Relaxed structures from a DFT study of Ni on Si's site at the Si core of the basal 30° Shockley partial in SiC (P63mc)

They can include metastable forms and reference structures, such as a clean host or a free molecule. Learned potentials proposed many of the starting structures, and made any amorphous part.

The defect in the dipole's cell (C448NiSi447), relaxed in r2SCAN:
896
Lattice="19.1785 -20.1684 -0.681 18.2296 20.1684 0.7312 0 0 12.3107" pbc="T T T"
C 20.71 -0.308 0.023
Si 11.868 0.264 0.05
Si 17.144 0.312 0.039
Si 20.819 -2.196 0.143
C 15.394 -0.33 0.093
C 17.276 -17.957 0.182
Si 20.837 -17.332 0.189
C 20.889 -15.441 0.244
C 20.897 -5.35 0.248
Si 19.105 -4.727 0.234
C 19.053 -2.832 0.165
C 24.441 -2.791 0.198
Si 15.49 -2.22 0.198
Si 26.223 -2.14 0.226
C 15.556 -15.434 0.278
Si 19.115 -14.808 0.254
C 19.142 -12.912 0.288
C 24.502 -12.925 0.312
Si 15.586 -12.289 0.323
Si 20.926 -12.288 0.289
C 15.592 -10.405 0.325
C 20.933 -10.396 0.303
Si 17.369 -9.772 0.302
Si 22.714 -9.759 0.324
C 17.361 -7.879 0.286
C 22.707 -7.857 0.32
Si 15.581 -7.262 0.301
Si 20.919 -7.241 0.287
C 15.561 -5.377 0.275
Si 13.781 -4.758 0.314
Si 24.475 -4.689 0.285
C 13.741 -2.864 0.279
Si 10.249 -2.32 0.338
C 13.807 -12.906 0.363
C 10.257 -10.398 0.429
C 26.288 -10.401 0.384
Si 12.036 -9.779 0.377
Si 28.071 -9.765 0.449
C 12.032 -7.897 0.358
Si 10.252 -7.289 0.419
Si 26.285 -7.207 0.393
C 10.249 -5.417 0.423
C 26.282 -5.294 0.363
C 28.067 -7.852 0.474
Si 8.479 -4.787 0.496
Si 29.894 -4.699 0.533
C 8.486 -2.908 0.535
C 31.673 -5.348 0.588
C 29.942 -2.803 0.581
Si 4.999 -2.222 0.648
Si 8.667 0.247 0.591
C 3.22 -2.845 0.661
Si 31.762 -2.188 0.67
C 5.075 -0.328 0.746
C 31.926 -0.298 0.792
Si 3.327 0.313 0.772
Si 35.428 0.321 0.825
Si 30.205 0.352 0.856
C 3.427 2.203 0.869
Si 7.051 2.788 0.936
Si 33.746 2.846 0.95
C 8.847 2.115 0.989
C 30.231 2.245 1.007
C 7.09 4.686 0.994
Si 5.304 5.34 0.962
Si 7.112 7.863 1.039
Si 10.698 5.298 1.122
Si 32.021 5.373 1.065
C 10.689 7.213 1.123
Si 28.491 2.917 1.169
C 28.487 4.792 1.174
C 26.709 7.285 1.238
Si 12.472 7.855 1.206
Si 28.487 7.895 1.176
C 12.464 9.756 1.215
Si 24.926 10.395 1.23
C 24.929 12.277 1.224
Si 12.472 12.925 1.243
C 24.973 2.266 1.331
C 12.496 4.685 1.26
C 23.175 4.756 1.331
Si 16.076 5.351 1.331
Si 26.71 5.404 1.255
C 16.051 7.247 1.285
C 21.381 7.266 1.314
Si 17.827 7.877 1.307
Si 23.153 7.894 1.29
C 17.817 9.766 1.293
C 23.149 9.774 1.268
Si 14.248 10.391 1.26
Si 19.596 10.399 1.293
C 14.253 12.292 1.278
C 19.603 12.293 1.299
Si 17.827 12.916 1.306
Si 23.159 12.907 1.27
C 17.853 14.805 1.335
C 23.174 14.79 1.3
Si 16.081 15.439 1.332
Si 21.41 15.43 1.334
C 14.339 2.19 1.427
C 19.702 2.217 1.438
Si 12.523 2.786 1.357
Si 17.915 2.838 1.434
Si 23.21 2.87 1.386
C 17.863 4.727 1.364
Si 21.4 5.375 1.35
C 16.134 17.335 1.39
Si 17.924 17.964 1.409
C 23.348 -0.287 1.541
Si 19.805 0.322 1.546
Si 25.093 0.384 1.509
C 18.008 19.859 1.487
C 18.057 -0.321 1.583
Si 14.451 0.298 1.605
C 19.934 -17.958 1.713
Si 18.17 -17.328 1.73
C 16.393 -2.847 1.736
C 21.732 -2.817 1.704
Si 18.149 -2.209 1.692
Si 23.503 -2.167 1.702
C 12.662 -0.353 1.697
C 18.218 -15.439 1.787
Si 16.449 -14.805 1.818
Si 21.794 -14.814 1.793
C 21.82 -12.914 1.826
Si 18.253 -12.289 1.832
Si 23.607 -12.291 1.849
C 18.26 -10.401 1.839
Si 20.039 -9.766 1.838
C 14.694 -7.883 1.848
C 20.03 -7.87 1.827
Si 18.247 -7.252 1.818
C 18.225 -5.364 1.784
C 23.583 -5.327 1.825
Si 16.44 -4.74 1.796
Si 21.782 -4.712 1.781
C 27.196 -2.712 1.834
Si 12.827 -2.235 1.81
C 16.472 -12.913 1.852
Si 12.923 -12.281 1.913
C 12.926 -10.403 1.907
C 23.61 -10.394 1.869
Si 14.701 -9.774 1.867
Si 25.394 -9.757 1.914
C 25.388 -7.844 1.921
Si 12.912 -7.269 1.885
Si 23.598 -7.225 1.864
C 12.893 -5.382 1.869
Si 11.113 -4.761 1.945
Si 27.187 -4.648 1.913
Si 9.364 -9.78 1.976
C 9.362 -7.904 1.963
Si 7.589 -7.28 2.023
Si 28.964 -7.219 2.03
C 7.598 -5.404 2.045
C 28.972 -5.311 2.044
C 11.067 -2.834 1.952
Si 5.839 -4.752 2.104
Si 7.665 -2.26 2.116
Si 29.041 -2.141 2.101
Si 32.58 -4.718 2.151
C 5.876 -2.857 2.161
C 32.631 -2.821 2.213
Si 2.349 -2.209 2.211
C 7.827 -0.368 2.195
Si 34.432 -2.199 2.255
C 2.422 -0.314 2.288
C 29.337 -0.268 2.326
Si 0.67 0.319 2.309
Si 6.027 0.287 2.275
C 34.527 -0.305 2.353
Si 32.769 0.33 2.38
Ni 27.616 0.403 2.413
C 6.126 2.175 2.442
Si 4.345 2.821 2.425
C 32.853 2.22 2.484
C 4.395 4.714 2.484
Si 9.781 2.727 2.62
Si 31.101 2.862 2.555
C 9.791 4.647 2.625
C 31.129 4.748 2.61
Si 8.001 5.311 2.558
C 8.008 7.224 2.583
C 27.575 2.318 2.698
Si 29.368 5.401 2.696
C 29.375 7.282 2.705
Si 9.792 7.852 2.652
C 9.787 9.758 2.678
Si 11.569 10.395 2.744
Si 25.83 2.894 2.846
C 25.82 4.78 2.809
Si 13.394 5.33 2.801
C 13.374 7.232 2.761
C 24.041 7.279 2.827
Si 15.153 7.867 2.812
Si 25.817 7.896 2.782
C 15.143 9.761 2.806
C 20.485 9.771 2.832
C 25.815 9.771 2.761
Si 16.925 10.396 2.829
Si 22.262 10.401 2.812
C 11.568 12.304 2.768
C 16.931 12.293 2.84
C 22.267 12.289 2.812
Si 15.152 12.918 2.827
Si 20.495 12.914 2.838
C 11.607 2.136 2.899
C 22.347 2.233 2.946
C 15.19 4.714 2.871
C 20.523 4.738 2.902
Si 18.742 5.362 2.896
Si 24.049 5.393 2.854
C 18.719 7.256 2.853
Si 20.491 7.886 2.85
C 15.177 14.81 2.855
C 20.517 14.801 2.867
Si 18.749 15.436 2.883
C 18.796 17.33 2.939
C 17.036 2.206 2.983
Si 15.238 2.824 2.955
Si 20.571 2.849 2.964
C 15.403 -0.335 3.137
C 20.694 -0.31 3.104
C 25.933 -0.21 3.066
Si 17.148 0.311 3.096
Si 22.441 0.337 3.064
C 19.048 -2.833 3.245
Si 20.812 -2.197 3.222
C 17.273 -17.956 3.259
Si 20.839 -17.332 3.265
C 20.89 -15.441 3.321
Si 19.115 -14.808 3.331
C 15.562 -5.377 3.349
C 20.895 -5.352 3.325
Si 19.103 -4.728 3.312
C 13.742 -2.868 3.335
C 24.443 -2.774 3.277
Si 15.491 -2.223 3.263
Si 26.234 -2.084 3.31
Si 11.792 0.254 3.298
C 15.555 -15.434 3.356
C 13.807 -12.906 3.44
C 19.142 -12.912 3.365
C 24.5 -12.921 3.39
Si 15.586 -12.289 3.398
Si 20.926 -12.288 3.366
C 15.592 -10.405 3.399
C 20.932 -10.396 3.38
Si 17.369 -9.772 3.379
Si 22.714 -9.761 3.401
C 12.033 -7.897 3.435
C 17.362 -7.879 3.362
C 22.705 -7.859 3.397
Si 15.582 -7.263 3.378
Si 20.918 -7.242 3.364
C 26.28 -5.295 3.44
Si 13.782 -4.76 3.386
Si 24.479 -4.681 3.363
C 10.256 -10.396 3.506
C 26.288 -10.4 3.461
Si 12.036 -9.779 3.452
Si 28.07 -9.764 3.527
Si 10.252 -7.291 3.487
Si 26.284 -7.207 3.47
C 10.248 -5.419 3.493
C 28.066 -7.851 3.551
Si 8.476 -4.793 3.585
Si 29.887 -4.685 3.612
C 8.474 -2.919 3.646
Si 10.229 -2.318 3.599
C 31.667 -5.341 3.666
C 3.221 -2.845 3.733
C 29.923 -2.777 3.668
Si 5 -2.222 3.717
Si 31.741 -2.177 3.755
C 5.084 -0.327 3.789
Si 3.331 0.312 3.829
Si 8.595 0.262 3.841
C 31.845 -0.286 3.904
Si 35.426 0.322 3.903
Si 30.072 0.369 3.949
C 3.43 2.203 3.943
Si 7.037 2.803 4.021
Si 33.743 2.846 4.028
Si 5.3 5.345 4.04
C 8.812 2.138 4.085
C 30.201 2.244 4.093
C 7.082 4.696 4.073
Si 32.02 5.373 4.142
Si 7.111 7.863 4.117
C 10.218 -0.508 4.161
Si 28.455 2.888 4.221
C 28.475 4.778 4.239
Si 10.699 5.298 4.197
C 10.69 7.213 4.199
C 12.502 4.689 4.331
Si 26.706 5.404 4.324
C 26.708 7.286 4.314
Si 12.472 7.854 4.283
Si 28.485 7.898 4.251
C 12.464 9.756 4.292
C 23.149 9.775 4.346
Si 14.247 10.393 4.338
Si 24.926 10.396 4.307
C 24.929 12.278 4.301
Si 12.469 12.929 4.321
Si 23.159 12.907 4.346
C 24.97 2.268 4.42
Si 12.537 2.796 4.428
C 17.861 4.726 4.443
C 23.173 4.757 4.411
Si 16.074 5.349 4.41
Si 21.399 5.376 4.428
C 16.05 7.246 4.363
C 21.381 7.267 4.392
Si 17.826 7.877 4.385
Si 23.152 7.895 4.367
C 17.817 9.766 4.371
Si 19.596 10.399 4.372
C 14.251 12.295 4.356
C 19.603 12.293 4.377
Si 17.827 12.916 4.384
C 17.852 14.805 4.413
C 23.175 14.791 4.372
Si 16.081 15.44 4.409
Si 21.411 15.431 4.409
Si 25.055 0.377 4.55
C 14.356 2.191 4.5
C 19.699 2.216 4.52
Si 17.912 2.836 4.514
Si 23.207 2.871 4.467
C 16.133 17.335 4.467
Si 17.923 17.964 4.487
C 23.32 -0.288 4.628
Si 19.793 0.321 4.628
C 18.006 19.86 4.566
C 18.038 -0.32 4.665
Si 14.537 0.297 4.668
C 19.936 -17.959 4.79
Si 18.171 -17.329 4.807
C 16.381 -2.843 4.815
C 21.726 -2.821 4.78
Si 18.141 -2.209 4.771
Si 23.493 -2.168 4.779
C 12.847 -0.368 4.754
C 18.218 -15.439 4.865
Si 16.448 -14.805 4.895
Si 21.791 -14.809 4.871
C 16.471 -12.912 4.929
C 21.818 -12.912 4.904
Si 18.252 -12.289 4.909
Si 23.606 -12.291 4.927
C 18.259 -10.401 4.917
C 23.61 -10.394 4.947
Si 14.706 -9.78 4.944
Si 20.038 -9.766 4.916
C 14.705 -7.896 4.926
C 20.029 -7.87 4.904
Si 18.245 -7.252 4.896
Si 23.597 -7.227 4.939
C 12.927 -5.421 4.946
C 18.221 -5.364 4.862
C 23.581 -5.331 4.898
Si 16.435 -4.738 4.874
Si 21.781 -4.715 4.858
C 27.192 -2.724 4.909
Si 12.873 -2.262 4.884
Si 12.922 -12.28 4.989
C 12.927 -10.401 4.984
Si 25.394 -9.757 4.991
C 9.365 -7.896 5.042
C 25.388 -7.844 4.998
Si 12.929 -7.289 4.962
Si 11.153 -4.84 5.019
Si 27.185 -4.65 4.985
C 11.167 -3.01 5.021
Si 9.366 -9.776 5.054
Si 7.588 -7.281 5.102
Si 28.964 -7.218 5.106
C 7.59 -5.408 5.125
C 28.972 -5.311 5.121
Si 5.829 -4.758 5.182
Si 32.581 -4.718 5.226
C 5.844 -2.871 5.241
Si 7.602 -2.253 5.198
Si 29.015 -2.137 5.209
C 32.632 -2.823 5.285
Si 2.356 -2.209 5.288
Si 34.432 -2.199 5.33
C 7.616 -0.359 5.295
C 2.44 -0.313 5.364
C 34.523 -0.304 5.424
Si 0.678 0.318 5.385
Si 5.93 0.303 5.366
Si 32.767 0.333 5.446
C 29.148 -0.253 5.482
C 6.102 2.189 5.522
Si 4.335 2.833 5.505
C 32.847 2.222 5.558
Si 31.093 2.862 5.626
C 4.389 4.722 5.562
Si 8.003 5.312 5.635
Si 9.8 2.741 5.687
C 9.797 4.654 5.702
C 31.126 4.749 5.685
C 8.008 7.224 5.661
Si 9.793 7.851 5.729
C 27.58 2.366 5.787
Si 29.367 5.405 5.76
C 13.373 7.23 5.839
C 29.375 7.285 5.777
C 9.787 9.758 5.755
C 25.816 9.775 5.838
Si 11.569 10.396 5.821
C 11.568 12.305 5.845
C 10.244 -0.517 5.901
Si 25.827 2.928 5.916
C 25.818 4.796 5.888
Si 13.392 5.327 5.882
Si 24.047 5.4 5.932
C 18.72 7.256 5.931
C 24.04 7.283 5.904
Si 15.152 7.867 5.889
Si 20.492 7.885 5.928
Si 25.817 7.9 5.858
C 15.142 9.761 5.883
C 20.485 9.771 5.91
Si 16.924 10.395 5.907
Si 22.262 10.402 5.889
C 16.931 12.292 5.918
C 22.269 12.291 5.889
Si 15.152 12.917 5.904
Si 20.496 12.915 5.916
C 15.177 14.81 5.932
C 20.519 14.802 5.945
C 11.637 2.154 5.958
C 22.349 2.232 6.029
Si 15.234 2.823 6.036
Si 20.572 2.849 6.044
C 15.188 4.713 5.952
C 20.524 4.738 5.98
Si 18.743 5.362 5.973
Si 18.751 15.437 5.96
C 18.799 17.331 6.016
C 25.928 -0.284 6.081
Si 22.436 0.338 6.145
Si 27.574 0.548 6.133
C 17.033 2.206 6.066
C 15.395 -0.331 6.249
C 20.693 -0.312 6.188
Si 11.868 0.264 6.205
Si 17.145 0.311 6.197
C 17.271 -17.956 6.335
Si 20.838 -17.331 6.343
C 19.048 -2.834 6.322
Si 20.812 -2.199 6.3
C 15.553 -15.434 6.433
C 20.889 -15.44 6.399
Si 19.115 -14.807 6.409
C 19.142 -12.912 6.443
Si 20.926 -12.288 6.445
C 17.362 -7.879 6.442
Si 20.918 -7.243 6.442
C 15.562 -5.377 6.43
C 20.895 -5.353 6.403
Si 19.103 -4.729 6.39
Si 24.47 -4.694 6.44
C 13.741 -2.864 6.434
C 24.425 -2.799 6.353
Si 15.49 -2.22 6.354
Si 26.2 -2.134 6.366
C 13.805 -12.906 6.518
C 24.502 -12.924 6.468
Si 15.585 -12.289 6.477
C 15.592 -10.405 6.48
C 20.932 -10.396 6.458
C 26.288 -10.4 6.539
Si 12.036 -9.779 6.532
Si 17.369 -9.772 6.457
Si 22.714 -9.76 6.479
C 12.033 -7.896 6.513
C 22.706 -7.858 6.475
Si 15.582 -7.262 6.456
Si 26.284 -7.208 6.548
C 26.279 -5.296 6.517
Si 13.781 -4.758 6.469
Si 10.25 -2.32 6.494
C 10.258 -10.398 6.584
Si 28.071 -9.765 6.604
C 28.066 -7.851 6.628
Si 10.253 -7.289 6.574
C 10.249 -5.417 6.578
C 31.672 -5.346 6.743
Si 8.479 -4.787 6.651
Si 29.894 -4.694 6.689
C 8.486 -2.908 6.69
C 29.938 -2.796 6.742
Si 8.667 0.247 6.747
C 3.221 -2.845 6.816
Si 4.999 -2.222 6.803
Si 31.753 -2.188 6.829
C 5.075 -0.328 6.901
Si 3.328 0.313 6.927
C 31.879 -0.294 6.97
Si 30.141 0.347 7.035
Si 35.422 0.322 6.977
C 3.427 2.203 7.024
C 8.848 2.115 7.144
Si 7.051 2.788 7.091
Si 33.741 2.846 7.102
C 7.09 4.686 7.149
Si 5.304 5.34 7.117
C 30.202 2.243 7.168
Si 32.017 5.373 7.218
Si 7.112 7.863 7.195
Si 28.478 2.965 7.298
C 28.488 4.82 7.321
Si 10.698 5.298 7.277
C 10.689 7.213 7.278
Si 28.487 7.896 7.33
C 12.496 4.684 7.415
Si 26.708 5.417 7.403
C 16.051 7.247 7.44
C 26.707 7.293 7.392
Si 12.472 7.855 7.361
Si 23.153 7.895 7.445
C 12.464 9.756 7.369
C 17.817 9.766 7.448
C 23.149 9.775 7.424
Si 14.248 10.392 7.416
Si 19.596 10.399 7.449
Si 24.927 10.395 7.386
C 14.252 12.293 7.434
C 24.929 12.277 7.38
Si 12.472 12.926 7.398
Si 23.159 12.907 7.426
C 24.995 2.252 7.492
Si 12.523 2.786 7.512
Si 23.22 2.866 7.544
C 17.863 4.727 7.52
C 23.18 4.753 7.488
Si 16.076 5.35 7.487
Si 21.402 5.373 7.506
C 21.383 7.265 7.47
Si 17.827 7.877 7.462
C 19.603 12.293 7.454
Si 17.827 12.916 7.461
C 17.852 14.806 7.489
C 23.174 14.79 7.455
Si 16.081 15.44 7.486
Si 21.411 15.43 7.489
C 16.132 17.335 7.542
Si 25.071 0.354 7.626
C 14.339 2.19 7.583
C 19.703 2.217 7.599
Si 17.915 2.838 7.592
Si 17.923 17.964 7.563
C 18.004 19.86 7.64
C 18.057 -0.321 7.744
C 23.34 -0.296 7.708
Si 19.804 0.322 7.71
Si 18.149 -2.21 7.85
Si 14.451 0.298 7.761
C 19.934 -17.958 7.867
Si 18.17 -17.327 7.883
C 18.217 -15.438 7.941
Si 21.794 -14.813 7.948
C 18.225 -5.364 7.941
Si 21.78 -4.716 7.937
C 16.392 -2.847 7.893
C 21.727 -2.821 7.861
Si 23.498 -2.181 7.858
C 12.662 -0.353 7.853
Si 16.448 -14.804 7.971
C 16.472 -12.912 8.006
C 21.82 -12.914 7.981
Si 18.253 -12.289 7.987
Si 23.607 -12.291 8.004
C 18.26 -10.401 7.995
C 23.61 -10.394 8.024
Si 14.702 -9.773 8.022
Si 20.039 -9.766 7.994
C 14.694 -7.883 8.004
C 20.03 -7.87 7.983
Si 12.913 -7.269 8.04
Si 18.247 -7.252 7.974
Si 23.597 -7.228 8.019
C 12.893 -5.382 8.025
C 23.58 -5.333 7.981
Si 16.44 -4.74 7.952
C 27.206 -2.718 7.979
Si 12.828 -2.236 7.966
Si 12.923 -12.279 8.068
C 12.927 -10.402 8.062
Si 9.365 -9.781 8.132
Si 25.394 -9.757 8.069
C 9.363 -7.904 8.119
C 25.388 -7.845 8.076
Si 11.113 -4.761 8.1
Si 27.19 -4.652 8.061
C 11.067 -2.834 8.107
Si 7.59 -7.28 8.179
Si 28.965 -7.221 8.184
C 7.598 -5.404 8.201
C 28.975 -5.315 8.199
Si 5.839 -4.752 8.259
Si 32.582 -4.721 8.305
C 5.876 -2.857 8.316
Si 7.665 -2.26 8.272
Si 29.054 -2.158 8.285
C 7.827 -0.368 8.35
C 32.634 -2.824 8.366
Si 2.349 -2.209 8.365
Si 34.434 -2.2 8.408
C 2.423 -0.314 8.442
Si 6.027 0.287 8.43
C 34.526 -0.305 8.504
Si 0.671 0.32 8.461
Si 32.769 0.331 8.533
Si 27.641 0.544 8.504
C 29.284 -0.293 8.584
C 6.126 2.175 8.597
C 32.85 2.22 8.636
Si 4.345 2.821 8.581
C 4.395 4.714 8.639
Si 31.098 2.861 8.707
Si 8.001 5.311 8.713
C 8.008 7.224 8.739
Si 9.781 2.727 8.775
C 9.791 4.647 8.78
C 31.127 4.748 8.764
Si 9.792 7.851 8.807
C 9.787 9.758 8.833
C 27.624 2.361 8.869
Si 29.369 5.409 8.853
C 13.374 7.232 8.916
C 29.376 7.287 8.863
Si 25.818 7.899 8.938
C 25.816 9.773 8.917
Si 11.569 10.395 8.899
C 11.569 12.303 8.923
Si 25.855 2.917 8.995
C 15.189 4.714 9.026
C 25.828 4.788 8.963
Si 13.394 5.33 8.956
Si 24.054 5.395 9.01
C 18.72 7.256 9.009
C 24.043 7.28 8.982
Si 15.153 7.867 8.967
Si 20.493 7.884 9.006
C 15.143 9.76 8.961
C 20.485 9.77 8.987
Si 16.925 10.395 8.984
Si 22.262 10.401 8.968
C 16.932 12.292 8.995
C 22.268 12.289 8.967
Si 15.153 12.916 8.982
Si 20.495 12.914 8.994
C 15.178 14.809 9.01
C 20.517 14.801 9.022
Si 18.75 15.436 9.038
C 11.606 2.136 9.054
C 17.034 2.206 9.139
C 22.359 2.23 9.105
Si 15.237 2.824 9.111
Si 20.576 2.848 9.122
C 20.527 4.736 9.058
Si 18.744 5.361 9.052
C 18.796 17.33 9.092
C 26.068 -0.245 9.182
Si 22.458 0.337 9.23
C 15.402 -0.335 9.293
C 20.708 -0.309 9.27
Si 17.147 0.311 9.254
C 17.276 -17.955 9.411
Si 20.838 -17.332 9.419
C 19.051 -2.832 9.403
C 24.45 -2.786 9.428
Si 15.49 -2.223 9.419
Si 20.816 -2.197 9.381
Si 26.239 -2.119 9.449
C 15.556 -15.432 9.509
C 20.889 -15.441 9.476
Si 19.115 -14.808 9.486
C 19.142 -12.912 9.52
C 24.5 -12.922 9.545
Si 20.926 -12.288 9.522
C 20.932 -10.396 9.535
Si 17.369 -9.772 9.534
C 17.362 -7.879 9.518
Si 15.582 -7.263 9.533
Si 20.918 -7.242 9.521
C 15.562 -5.377 9.505
C 20.896 -5.351 9.483
Si 13.782 -4.76 9.542
Si 19.104 -4.728 9.469
Si 24.479 -4.688 9.516
C 13.742 -2.868 9.491
Si 11.791 0.254 9.453
C 13.807 -12.905 9.595
Si 15.586 -12.288 9.554
C 15.593 -10.404 9.555
C 26.288 -10.401 9.617
Si 12.036 -9.779 9.608
Si 22.714 -9.761 9.557
C 12.033 -7.897 9.59
C 22.706 -7.86 9.554
Si 10.253 -7.291 9.642
Si 26.285 -7.209 9.624
C 10.247 -5.42 9.649
C 26.283 -5.296 9.593
C 10.257 -10.397 9.663
Si 28.071 -9.766 9.681
C 28.067 -7.853 9.705
Si 8.476 -4.793 9.74
C 31.673 -5.35 9.821
Si 29.895 -4.701 9.771
C 8.474 -2.919 9.801
C 29.94 -2.804 9.831
Si 10.229 -2.318 9.754
C 3.221 -2.844 9.888
Si 5 -2.222 9.872
Si 31.755 -2.187 9.913
C 5.084 -0.327 9.944
Si 3.331 0.312 9.984
Si 8.594 0.262 9.996
C 31.876 -0.294 10.064
Si 35.434 0.322 10.053
Si 30.125 0.354 10.124
C 3.429 2.203 10.098
C 8.812 2.138 10.24
Si 7.037 2.803 10.176
Si 33.747 2.849 10.179
C 7.082 4.696 10.229
Si 5.3 5.345 10.195
C 10.218 -0.508 10.316
C 30.218 2.238 10.254
Si 32.021 5.375 10.296
Si 7.111 7.862 10.272
Si 28.487 2.91 10.392
C 28.485 4.786 10.409
Si 10.699 5.298 10.352
C 10.69 7.213 10.355
Si 12.472 7.854 10.438
Si 28.487 7.898 10.411
C 12.464 9.755 10.447
C 12.502 4.689 10.486
Si 26.713 5.407 10.484
C 16.051 7.246 10.518
C 21.384 7.264 10.547
C 26.71 7.287 10.471
Si 17.827 7.876 10.54
Si 23.155 7.894 10.523
C 17.817 9.766 10.526
C 23.15 9.774 10.502
Si 14.248 10.391 10.493
Si 19.596 10.399 10.527
Si 24.927 10.396 10.463
C 14.253 12.292 10.511
C 19.603 12.292 10.532
C 24.929 12.278 10.457
Si 12.472 12.924 10.476
Si 17.828 12.915 10.539
Si 23.159 12.907 10.501
C 23.175 14.791 10.528
C 25.008 2.264 10.567
Si 12.536 2.796 10.583
Si 23.226 2.866 10.62
C 17.862 4.726 10.598
C 23.183 4.753 10.565
Si 16.074 5.349 10.565
Si 21.404 5.373 10.584
C 17.854 14.805 10.568
Si 16.082 15.438 10.564
Si 21.411 15.431 10.565
C 16.136 17.333 10.62
Si 17.926 17.964 10.641
Si 25.148 0.382 10.698
C 14.355 2.191 10.655
C 19.7 2.216 10.673
Si 17.912 2.836 10.669
C 18.012 19.859 10.718
C 18.041 -0.319 10.82
C 23.394 -0.285 10.779
Si 14.535 0.297 10.823
Si 19.797 0.321 10.785
C 19.937 -17.96 10.945
C 21.739 -2.815 10.936
Si 18.143 -2.208 10.927
Si 23.514 -2.173 10.933
C 12.846 -0.368 10.91
Si 18.172 -17.329 10.962
C 18.218 -15.439 11.02
Si 21.79 -14.81 11.027
C 18.222 -5.363 11.018
Si 16.436 -4.738 11.03
Si 21.785 -4.713 11.013
C 16.382 -2.843 10.971
Si 12.873 -2.262 11.039
Si 16.449 -14.805 11.05
C 16.472 -12.912 11.085
C 21.818 -12.912 11.059
Si 12.923 -12.281 11.146
Si 18.253 -12.289 11.065
Si 23.606 -12.291 11.083
C 12.927 -10.402 11.14
C 18.26 -10.401 11.072
C 23.61 -10.394 11.103
Si 14.706 -9.78 11.1
Si 20.039 -9.766 11.072
Si 25.394 -9.757 11.147
C 14.705 -7.896 11.081
C 20.029 -7.87 11.061
Si 12.929 -7.289 11.118
Si 18.246 -7.252 11.052
Si 23.598 -7.226 11.095
C 12.927 -5.421 11.102
C 23.584 -5.33 11.055
Si 27.189 -4.656 11.14
C 27.2 -2.726 11.064
Si 9.366 -9.777 11.211
C 9.365 -7.896 11.197
C 25.389 -7.844 11.154
Si 11.153 -4.84 11.175
C 11.167 -3.011 11.177
Si 7.588 -7.281 11.258
Si 28.965 -7.224 11.262
C 7.59 -5.408 11.281
C 28.973 -5.321 11.277
Si 5.829 -4.758 11.338
Si 32.584 -4.723 11.382
C 5.844 -2.871 11.396
C 32.642 -2.829 11.442
Si 7.602 -2.253 11.353
Si 2.356 -2.209 11.444
Si 29.033 -2.155 11.357
C 7.615 -0.359 11.45
Si 34.44 -2.2 11.484
C 2.441 -0.313 11.519
Si 0.679 0.318 11.54
Si 5.93 0.303 11.521
C 29.195 -0.267 11.628
C 34.549 -0.306 11.574
Si 32.803 0.333 11.595
C 6.102 2.189 11.678
C 32.862 2.223 11.711
Si 4.335 2.833 11.661
C 4.389 4.722 11.718
Si 9.799 2.741 11.843
Si 31.113 2.869 11.783
C 31.133 4.753 11.84
Si 8.003 5.312 11.79
C 8.008 7.224 11.817
C 9.796 4.654 11.857
Si 29.372 5.403 11.927
C 29.376 7.283 11.939
Si 9.793 7.851 11.885
C 9.787 9.757 11.911
C 27.605 2.33 11.96
C 25.827 4.785 12.044
Si 13.392 5.327 12.037
C 13.373 7.23 11.995
Si 15.153 7.866 12.045
Si 25.819 7.897 12.016
C 15.143 9.76 12.039
C 25.817 9.773 11.995
Si 11.569 10.394 11.976
Si 22.262 10.401 12.045
C 11.569 12.302 12.001
C 22.269 12.29 12.045
C 10.244 -0.517 12.056
C 11.637 2.154 12.113
Si 25.84 2.916 12.086
C 15.188 4.714 12.107
C 20.526 4.737 12.133
Si 18.744 5.361 12.128
Si 24.053 5.395 12.089
C 18.72 7.256 12.086
C 24.044 7.279 12.06
Si 20.493 7.885 12.083
C 20.485 9.771 12.064
Si 16.925 10.395 12.062
C 16.932 12.291 12.073
Si 15.153 12.916 12.06
Si 20.496 12.915 12.071
C 15.18 14.807 12.088
C 20.519 14.802 12.1
Si 18.751 15.437 12.116
C 17.033 2.207 12.22
C 22.354 2.232 12.175
Si 15.234 2.823 12.191
Si 20.575 2.848 12.195
C 18.8 17.332 12.171
C 26.02 -0.266 12.295
Si 22.463 0.339 12.295
Si 27.673 0.529 12.305
